Relaxed structures: amorphous Ge29As21Te42Se8

A learned potential made each cell by melting and quenching, and DFT then relaxed it at 0 K.

A cell of the glass, with its volume free (As20Ge28Se8Te41), relaxed in r2SCAN+rVV10:
97
Lattice="14.5162 0 0 0 14.5162 0 0 0 14.5162" pbc="T T T"
Te 1.561 3.243 0.015
Te 3.584 13.269 0.146
As 5.963 7.835 0.262
As 7.12 0.666 0.352
Ge 11.81 6.375 0.373
As 4.866 4.612 0.531
Te 13.385 14.354 0.508
Te 11.974 9.141 0.566
Te 9.852 12.503 0.983
Ge 4.783 0.886 1.108
Te 10.486 2.473 1.306
Ge 4.947 11.363 1.34
As 7.876 2.728 1.563
Te 3.236 9.399 1.834
Te 9.502 6.443 1.907
Se 13.512 5.942 2.137
Ge 1.312 12.415 2.224
Ge 7.852 13.681 2.204
Te 0.78 0.535 2.41
Ge 9.882 9.299 2.399
Ge 11.781 13.645 2.486
As 6.262 12.088 3.28
Te 13.282 11.493 3.436
Te 4.163 1.504 3.537
Te 2.862 5.738 3.661
Te 6.679 8.171 3.711
As 13.851 7.472 3.974
Te 8.477 0.869 4.061
Te -0.001 3.675 4.064
Te 10.413 4.244 4.417
Ge 4.61 13.567 4.357
As 11.837 0.825 4.716
Te 11.5 8.688 4.691
Te 2.581 12.012 4.655
Ge 4.756 6.943 4.95
Te 9.213 11.54 5.014
Ge 10.211 6.497 5.746
As 14.009 0.018 5.813
As 13.868 5.86 5.873
Ge 7.791 7.225 5.896
Se 6.246 5.24 6.041
As 13.202 12.179 5.966
Ge 1.749 5.254 6.062
As 10.936 13.255 6.07
Te 1.48 2.665 6.213
As 11.335 2.789 6.382
Ge 8.221 13.935 6.391
Te 5.474 14.185 6.738
Se 4.215 8.419 6.831
Te 14.348 8.274 7.36
Te 9.013 2.258 7.464
Ge 6.548 8.454 7.676
Ge 4.63 11.848 7.992
Ge 13.464 0.188 8.232
Te 10.786 5.879 8.214
Te 7.233 10.851 8.316
Ge 5.377 5.152 8.462
Se 2.732 0.702 8.556
Te 2.928 6.277 8.609
Ge 12.288 7.89 8.823
Te 1.137 11.39 8.872
Te 11.428 13.322 9.121
Te 13.056 2.573 9.175
Se 10.964 9.85 9.25
Te 5.693 2.843 9.452
Ge 0.94 13.961 9.473
Te 6.857 6.861 9.705
As 10.089 1.099 9.767
Te 7.703 14.453 10.067
Te 1.652 4.316 10.303
Te 4.759 12.794 10.504
Ge 3.319 1.948 10.616
As 0.719 7.907 11.019
Ge 6.455 10.733 11.016
As 12.866 7.363 11.156
Ge 0.771 10.359 11.23
Te 9.449 3.791 11.485
Ge 11.886 9.627 11.45
Ge 13.368 1.578 11.58
Te 8.52 12.354 11.708
Te 0.949 0.063 12.021
Se 13.353 11.323 12.212
Te 11.259 0.161 12.332
Te 9.718 7.055 12.285
As 4.783 7.805 12.626
Se 2.644 10.782 12.633
As 4.446 5.396 12.71
Ge 2.015 5.228 12.856
Se 13.13 3.483 13.006
Ge 10.875 2.623 13.241
As 10.13 9.563 13.18
As 0.79 7.332 13.431
Te 7.214 4.086 13.731
Ge 2.813 8.694 13.817
As 4.033 2.555 13.986
Ge 8.049 6.586 14.24
Te 6.947 10.257 14.51

A cell of the glass, with its volume free (As22Ge30Se8Te43), relaxed in r2SCAN+rVV10:
103
Lattice="14.7689 0 0 0 14.7689 0 0 0 14.7689" pbc="T T T"
As 2.249 5.806 0.037
Te 7.89 9.085 0.027
Ge 9.58 3.205 0.197
Te 11.897 2.027 0.492
Ge 4.719 13.281 0.467
Ge 10.339 9.814 0.586
As 10.3 12.312 0.644
Te 12.842 12.72 0.857
As 3.425 7.691 1.086
As 13.12 7.751 1.131
Te 7.643 1.697 1.203
Te 9.219 5.552 1.209
Te 4.208 10.884 1.27
Ge 6.941 10.883 1.895
As 13.977 5.5 1.998
Ge 5.367 6.24 1.969
Te 0.798 2.314 2.236
Te 0.291 9.254 2.279
Te 4.494 0.26 2.43
Se 11.236 8.487 2.447
Ge 9.96 0.667 2.931
Te 9.39 12.81 3.113
Te 7.105 8.636 3.374
Te 0.97 13.334 3.51
Te 3.571 4.762 3.628
Te 12.296 4.639 3.783
As 5.944 13.292 3.789
Ge 2.181 0.957 4.236
Ge 13.973 2.638 4.235
As 12.143 11.415 4.213
As 2.392 8.548 4.393
Ge 14 9.775 4.613
Te 4.113 11.626 4.693
Te 12.198 0.731 4.822
Te 1.253 6.212 4.926
Ge 13.622 13.278 4.911
Te 8.279 1.466 5.02
Te 7.48 5.261 5.103
Ge 4.984 5.631 5.633
As 6.51 9.306 5.842
Ge 6.409 14.576 5.839
As 1.31 10.308 5.885
Te 13.518 7.526 6.019
As 4.41 8.073 6.025
Te 0.937 2.525 6.168
Te 10.777 11.292 6.461
Ge 7.647 7.279 6.71
As 4.699 1.325 6.794
Te 10.191 7.598 7.004
Te 11.285 3.433 7.24
Ge 4.357 12.254 7.227
Se 14.396 13.034 7.155
Ge 9.885 1.078 7.303
Te 7.005 12.619 7.468
Ge 0.247 8.949 7.681
Te 2.915 14.419 7.661
Te 4.593 4.841 8.114
Ge 12.561 11.955 8.241
Ge 3.837 8.5 8.439
Ge 10.405 5.512 8.601
Ge 6.673 6.339 8.77
Se 3.216 10.823 8.77
Te 1.641 7.185 8.936
Ge 5.81 1.367 9.02
Te 13.93 2.194 9.01
Te 8.188 2.332 8.975
Te 9.461 9.716 9.42
Te 13.71 10.069 9.624
Se 12.327 6.443 9.674
Te 11.573 13.749 9.887
Ge 8.581 13.901 10.018
As 8.442 5.331 10.166
Te 5.683 8.229 10.252
Se 5.764 14.072 10.39
Te 0.672 13.423 10.564
As 1.041 1.268 10.694
Te 4.683 2.88 10.841
As 12.294 2.584 11.057
Ge 12.984 4.913 11.384
Te 8.42 11.455 11.367
Te 8.759 7.555 11.536
As 0.65 5.142 11.78
Ge 2.785 12.346 11.86
Ge 5.302 0.785 12.241
Ge 10.722 12.573 12.318
Te 9.548 0.346 12.383
As 2.15 8.755 12.374
As 14.079 1.559 12.475
Se 8.891 3.548 12.716
As 3.821 5.902 12.887
Ge 13.233 11.72 13.11
Te 11.809 9.393 13.258
Se 11.91 5.696 13.373
As 0.588 7.058 13.429
Te 3.141 14.584 13.541
As 0.476 3.441 13.564
Ge 8.033 5.678 13.598
As 4.286 8.248 13.613
Ge 7.303 0.407 13.719
Te 1.263 10.882 13.702
Se 6.789 12.9 14.11
Te 5.581 4.648 14.387
Ge 13.206 4.258 14.757

A cell of the glass, with its volume free (As20Ge28Se8Te41), relaxed in r2SCAN+rVV10:
97
Lattice="14.4056 0 0 0 14.4056 0 0 0 14.4056" pbc="T T T"
Te 14.247 9.149 0.067
Ge 5.092 3.101 0.19
Ge 11.697 9.801 0.209
As 8.982 4.7 0.331
Te 13.323 5.629 0.303
Se 6.343 11.345 0.389
Te 13.143 1.557 1.331
Te 10.133 8.056 1.395
As 2.49 0.047 1.707
Te 2.031 6.561 1.749
Se 2.618 12.02 1.744
Te 11.634 11.715 2.004
As 8.419 13.476 2.008
As 9.27 1.407 2.198
Se 6.054 3.831 2.236
Te 6.081 7.628 2.185
Ge 13.095 3.994 2.32
Te 5.913 13.968 2.747
As 0.239 14.379 2.839
Ge 7.043 1.858 3.176
Ge 10.215 9.872 3.253
As 10.845 4.309 3.386
Te 1.044 4.368 3.443
Te 4.597 9.485 3.572
Ge 2.294 8.213 3.74
As 12.999 7.549 3.988
As 0.498 9.933 4.016
Se 8.113 10.512 4.168
Ge 8.897 12.789 4.349
Ge 0.877 1.713 4.604
As 11.444 2.378 4.828
Te 3.469 1.004 4.964
Te 4.572 5.55 4.992
Ge 11.714 5.802 5.142
Te 1.901 11.94 5.079
Te 7.359 5.153 5.201
As 11.571 9.197 5.184
Te 11.298 13.143 5.251
Ge 7.332 2.371 5.626
As 1.924 6.822 5.773
As 14.335 8.372 5.911
Ge 4.035 3.281 6.15
Te 9.994 7.386 6.297
Te 7.489 13.879 6.274
Te 12.899 3.933 6.52
As 5.371 8.57 6.62
Te 13.978 0.593 6.823
Te 9.682 2.625 6.755
Te 5.465 11.172 7.067
Ge 0.48 12.555 7.208
Se 1.98 3.487 7.251
Te 2.94 8.555 7.476
Ge 9.981 14.138 7.472
As 6 3.122 7.62
Te 12.956 10.992 8.01
Ge 2.097 1.205 8.266
Te 14.059 6.229 8.559
Te 6.993 8.006 8.884
Se 9.456 11.407 8.86
Te 4.973 1.126 8.976
Ge 7.144 10.647 8.962
Te 3.974 5.29 9.392
Te 1.869 12.653 9.38
Ge 10.44 4.953 9.783
As 0.226 10.387 9.947
Ge 1.45 5.124 10.094
Te 8.589 0.837 10.337
Te 1.249 2.495 10.594
Te 7.858 4.525 10.578
Ge 13.628 7.907 10.618
Te 12.589 13.82 10.734
Ge 8.785 12.689 10.82
Ge 4.081 2.942 10.968
Ge 5.335 7.268 10.982
Te 3.883 9.563 11.016
Se 6.605 11.698 11.033
Te 11.791 3.237 11.648
Te 10.95 6.996 11.561
Ge 13.174 11.464 11.629
Te 1.079 6.725 12.099
As 10.995 10.388 12.291
Ge 10.062 1.438 12.429
Te 3.7 13.626 12.566
Te 7.788 8.223 12.755
Ge 7.529 5.576 12.943
As 9.767 12.341 13.055
As 11.557 14.047 13.123
Te 6.442 1.285 13.349
Ge 11.104 5.104 13.424
Se 5.197 5.233 13.4
As 3.501 9.29 13.595
As 1.71 0.475 13.792
Te 0.133 11.825 13.817
Ge 4.027 11.633 14.248
Ge 8.664 2.284 14.325
Te 2.5 2.959 14.27
Ge 5.871 9.016 14.386

A cell of the glass, with its volume free (As22Ge30Se8Te43), relaxed in r2SCAN+rVV10:
103
Lattice="14.7885 0 0 0 14.7885 0 0 0 14.7885" pbc="T T T"
As 8.454 6.944 0.099
As 14.273 6.513 0.462
Ge 5.067 8.285 0.512
Ge 10.575 12.462 0.505
Ge 3.342 14.204 0.511
Ge 1.551 1.154 0.555
Ge 1.657 7.63 0.846
Te 0.727 10.06 0.873
Te 10.15 9.979 1.147
Te 6.259 13.991 1.125
Ge 0.215 4.343 1.411
Te 12.902 13.08 1.524
Te 4.506 10.487 1.737
Ge 11.101 4.482 1.796
Te 9.074 14.081 1.858
Te 13.054 2.759 2.191
Te 8.786 3.54 2.549
Te 5.368 6.541 2.466
Te 1.829 13.264 2.609
Te 3.994 1.792 2.859
Te 11.367 6.825 2.907
As 1.425 1.015 3.046
Ge 2.824 6.924 2.954
Te 1.427 4.772 3.736
Ge 4.88 14.123 3.652
Te 12.978 11.436 3.783
Ge 14.465 6.991 3.971
As 9.063 6.938 4.209
Te 7.083 0.758 4.677
Te 11.087 0.527 4.788
Te 1.856 8.461 4.826
As 9.01 4.536 4.985
Te 8.319 11.577 4.957
Te 6.278 4.407 5.247
Te 3.561 11.588 5.47
Ge 12.601 13.307 5.554
Ge 12.25 4.076 5.8
As 5.877 8.618 6.106
Te 0.237 14.24 6.117
Te 10.287 8.22 6.152
Te 3.443 1.854 6.311
Se 14.19 2.67 6.337
Te 13.439 6.506 6.386
Ge 8.002 13.717 6.379
Te 14.078 10.237 6.633
Ge 8.105 9.574 6.658
Ge 6.073 2.082 6.845
Ge 1.268 11.981 6.804
Ge 6.129 6.347 7.052
As 10.033 0.19 7.176
Ge 1.422 6.499 7.184
As 11.262 12.857 7.615
Ge 4.524 11.625 7.849
Te 10.788 3.725 8.025
Se 8.077 5.944 8.349
Te 6.282 13.474 8.348
As 5.378 9.375 8.458
As 1.072 8.657 8.635
Ge 14.373 2.845 8.673
Te 4.144 6.247 8.742
As 13.003 14.183 8.827
As 3.458 1.713 8.942
Ge 12.512 10.277 9.02
As 7.697 10.06 9.084
Te 2.313 12.06 9.207
Se 0.72 4.909 9.294
Ge 2.965 4.029 9.532
As 13.705 8.121 9.708
Te 1.112 1.042 9.799
Ge 8.084 7.725 9.946
As 12.321 3.148 10.013
Se 7.534 1.176 10.152
Te 13.968 12.189 10.256
As 6.944 3.434 10.521
Te 11.693 0.694 10.728
Te 10.467 6.991 10.827
Te 2.399 8.535 11.002
As 3.898 14.13 11.488
Te 6.117 7.123 11.729
Se 3.157 4.259 11.869
Ge 14.772 8.327 11.906
Te 10.652 10.374 11.858
As 8.902 3.852 11.985
Ge 5.171 3.069 12.254
Te 8.156 12.695 12.324
Ge 7.352 0.394 12.406
Te 4.813 11.787 12.357
Te 14.614 5.859 12.753
As 10.741 12.852 12.829
As 5.026 0.789 13.148
Te 1.944 13.109 13.1
Ge 7.469 5.313 13.346
Ge 10.489 7.03 13.482
Te 14.642 0.168 13.597
As 13.979 10.072 13.551
Te 8.972 1.891 13.789
As 7.088 8.722 13.775
Se 3.304 7.401 13.933
Te 11.489 4.667 14.024
Ge 11.677 9.16 13.975
Se 5.707 4.146 14.356
Se 1.775 3.443 14.691
Ge 6.276 11.517 14.767

A cell of the glass, with its volume free (As20Ge28Se8Te41), relaxed in r2SCAN+rVV10:
97
Lattice="14.5111 0 0 0 14.5111 0 0 0 14.5111" pbc="T T T"
Se 12.837 14.286 0.302
Te 8.696 1.406 0.463
As 2.86 10.349 0.521
As 2.158 12.759 0.469
Te 4.721 13.352 0.49
As 4.717 3.114 0.598
As 0.926 8.809 0.592
Te 13.418 10.452 0.648
Ge 9.553 6.686 1.048
Ge 10.62 13.809 1.254
Ge 0.089 4.554 1.539
Ge 4.037 5.439 1.578
Te 1.263 2.226 1.754
As 12.179 4.629 2.015
Ge 7.92 5.104 2.127
Ge 13.781 0.658 2.289
Te 6.915 9.891 2.29
As 10.622 8.278 2.568
Ge 5.29 11.955 2.59
Ge 7.714 1.656 2.86
Se 5.976 6.185 2.883
Te 5.139 2.081 3.008
Ge 1.304 8.291 3.023
Ge 13.778 11.547 3.015
As 3.732 8.724 3.213
As 12.459 6.713 3.341
As 3.112 11.104 3.367
Te 11.21 12.123 3.438
Te 1.272 5.71 3.583
Se 0.47 13.564 3.623
Se 12.086 1.589 3.654
As 8.329 13.955 3.735
Te 8.946 3.616 4.026
As 9.149 7.648 4.458
As 6.066 13.33 4.513
Te 14.263 9.61 4.703
Ge 11.868 14.154 5.103
As 11.016 5.941 5.196
Ge 4.057 8.345 5.577
Te 7.227 11.19 5.565
Te 3.023 12.078 5.872
Te 9.414 0.269 5.984
Te 10.069 9.344 6.219
Se 5.914 6.958 6.265
Te 13.702 4.878 6.396
Te 2.876 1.726 6.546
Ge 4.269 4.742 6.459
Ge 4.887 10.433 6.466
As 12.089 7.522 6.695
Te 1.964 7.453 6.881
Te 13.753 13.569 7.061
Te 6.447 3.48 7.659
As 9.655 12.215 8.105
Te 6.285 13.851 8.107
Ge 4.728 1.56 8.437
Te 1.321 2.757 8.593
As 3.18 5.821 8.6
Ge 5.175 7.279 8.585
Ge 1.591 10.247 8.583
Ge 12.666 4.742 8.717
Te 10.747 6.511 8.758
Te 13.272 9.972 8.783
Ge 12.12 12.381 8.77
Te 5.021 9.908 8.972
Te 1.557 13.106 9.063
As 8.72 14.315 9.171
Te 11.7 2.456 9.482
Ge 14.32 0.807 9.84
Ge 6.455 4.21 10.228
Te 7.06 6.742 10.274
Te 8.981 10.787 10.359
Se 14.252 5.455 10.46
Ge 3.419 1.511 10.728
As 5.67 13.042 10.729
Ge 10.244 4.294 10.865
Te 1.748 8.812 11.058
Te 8.221 2.598 11.236
As 8.071 13.133 11.317
Te 12.235 13.286 11.263
Te 4.18 4.017 11.411
Ge 14.089 10.541 11.369
Se 5.518 0.556 11.902
Ge 10.902 11.179 12.246
Te 0.766 1.75 12.286
Te 1.989 12.828 12.328
Ge 14.053 4.033 12.356
Te 5.748 10.349 12.396
Te 12.152 8.906 12.455
Ge 3.124 10.485 12.59
Te 11.495 3.612 13.241
Te 8.443 7.794 13.491
Se 0.675 5.498 13.91
Te 4.225 7.174 13.989
Te 7.098 3.817 14.427
Te 9.613 11.666 14.424
As 11.675 5.924 14.509
Ge 6.211 8.783 14.486

A cell of the glass, with its volume free (As22Ge30Se8Te43), relaxed in r2SCAN+rVV10:
103
Lattice="14.7174 0 0 0 14.7174 0 0 0 14.7174" pbc="T T T"
Te 5.828 7.766 0.107
Ge 1.333 11.584 0.336
Se 11.643 13.122 0.488
As 0.619 9.161 0.836
Ge 14.068 13.64 1.043
Te 9.888 6.39 1.074
Te 4.23 4.376 1.175
Ge 4.456 9.811 1.179
Te 6.647 0.871 1.323
As 13.354 4.768 1.366
Te 2.859 0.335 1.531
Te 0.857 3.068 1.655
Te 10.638 2.02 1.86
Ge 8.252 3.03 2.043
Ge 6.054 6.045 2.115
As 2.512 8.765 2.379
Ge 11.593 8.23 2.627
Te 5.931 11.243 2.821
As 8.329 5.409 2.878
Te 13.904 6.735 3.021
As 4.838 0.598 3.204
As 2.099 10.99 3.323
Te 13.091 10.836 3.438
Te 13.485 14.611 3.659
Ge 0.337 1.98 4.057
Ge 5.014 3.011 4.138
Ge 11.104 0.968 4.193
Te 5.409 7.303 4.301
Te 9.588 13.593 4.495
Se 7.437 2.32 4.619
Ge 4.11 11.028 4.673
Te 12.329 4.726 4.771
Te 2.126 5.286 4.886
Te 9.137 9.832 4.885
As 2.021 0.493 5.089
Te 10.821 7.661 5.128
Ge 0.442 10.558 5.1
Ge 11.103 11.523 5.08
Ge 14.704 3.948 5.489
As 0.715 8.232 5.848
As 8.035 4.299 6.078
As 3.768 12.964 6.146
Te 11.299 2.408 6.303
Te 3.873 1.851 6.374
As 5.929 5.626 6.377
As 4.752 9.477 6.507
As 7.06 12.055 6.795
As 1.395 12.32 6.75
Se 12.283 11.712 7.195
Te 0.574 0.232 7.275
Ge 3.011 4.332 7.318
Ge 7.416 7.636 7.282
Ge 2.547 8.851 7.364
Te 7.174 14.501 7.658
Te 0.442 3.227 7.934
Te 13.793 7.65 7.934
As 4.875 11.563 7.875
Te 9.613 6.263 8.133
Te 7.01 3.195 8.268
As 11.821 9.695 8.408
Se 8.429 10.936 8.445
Te 1.65 10.816 8.849
Te 3.242 6.901 8.855
Se 10.763 0.478 9.692
As 11.474 2.755 9.668
Ge 8.336 4.828 9.864
Ge 0.572 6.366 9.941
Ge 7.13 8.077 9.856
Ge 6.3 13.82 10.03
As 13.063 10.845 10.225
Te 3.724 13.766 10.39
Te 4.064 3.179 10.482
Ge 7.322 11.59 10.483
Se 12.563 6.781 10.632
Te 14.562 0.633 10.783
Te 9.554 8.61 10.931
Te 5.49 9.805 10.97
As 13.524 2.986 11.108
Te 6.637 6.015 11.41
As 11.258 12.082 11.431
Te 7.439 1.04 11.476
Te 10.002 3.815 11.559
Ge 13.274 8.775 11.602
Te 1.221 8.505 11.693
Ge 9.116 10.948 12.046
Ge 11.488 14.659 11.995
Te 2.131 3.915 12.352
Ge 5.013 1.756 12.455
Ge 1.438 1.363 12.767
As 3.474 14.582 12.948
Se 14.706 12.171 12.976
Te 9.063 14.399 13.344
Ge 12.444 11.642 13.534
Te 12.477 2.614 13.573
Te 14.127 5.691 13.764
Ge 8.43 8.021 13.807
Te 3.731 11.162 13.823
Te 12.262 9.057 13.972
As 1.487 7.368 14.089
Se 7.966 3.773 14.294
Ge 5.804 2.891 14.503
Te 8.591 10.641 14.551
Ge 14.492 1.255 14.663
